Relaxed structures from a DFT study of the gas-phase ligand exchange Si(CH3)3(N(CH3)2) + AlCl3 → SiCl(CH3)2(N(CH3)2) + Al(CH3)Cl2

They can include metastable forms and fragments. Learned potentials proposed many of the starting structures.

The reactants' complex (1 Al, 5 C, 3 Cl, 15 H, 1 N and 1 Si atoms, singlet), relaxed in ωB97X-D3(BJ):
26
pbc="F F F"
C 0.286 -1.404 1.4
H 1.162 -0.97 1.898
H 0.4 -2.495 1.381
H -0.623 -1.145 1.967
N 0.193 -0.888 0.004
C -0.839 -1.673 -0.734
H -1.777 -1.707 -0.16
H -1.023 -1.218 -1.714
H -0.479 -2.7 -0.889
Si -0.282 0.893 0.054
C -2.135 0.948 0.291
H -2.691 0.602 -0.593
H -2.473 0.37 1.165
H -2.418 1.999 0.469
C 0.528 1.704 1.518
H 1.62 1.584 1.514
H 0.306 2.782 1.46
H 0.128 1.337 2.475
C 0.181 1.714 -1.541
H -0.187 2.752 -1.495
H 1.269 1.742 -1.693
H -0.274 1.229 -2.416
Al 1.913 -1.263 -0.903
Cl 3.291 0.129 -0.093
Cl 1.574 -1.047 -2.982
Cl 2.348 -3.274 -0.382
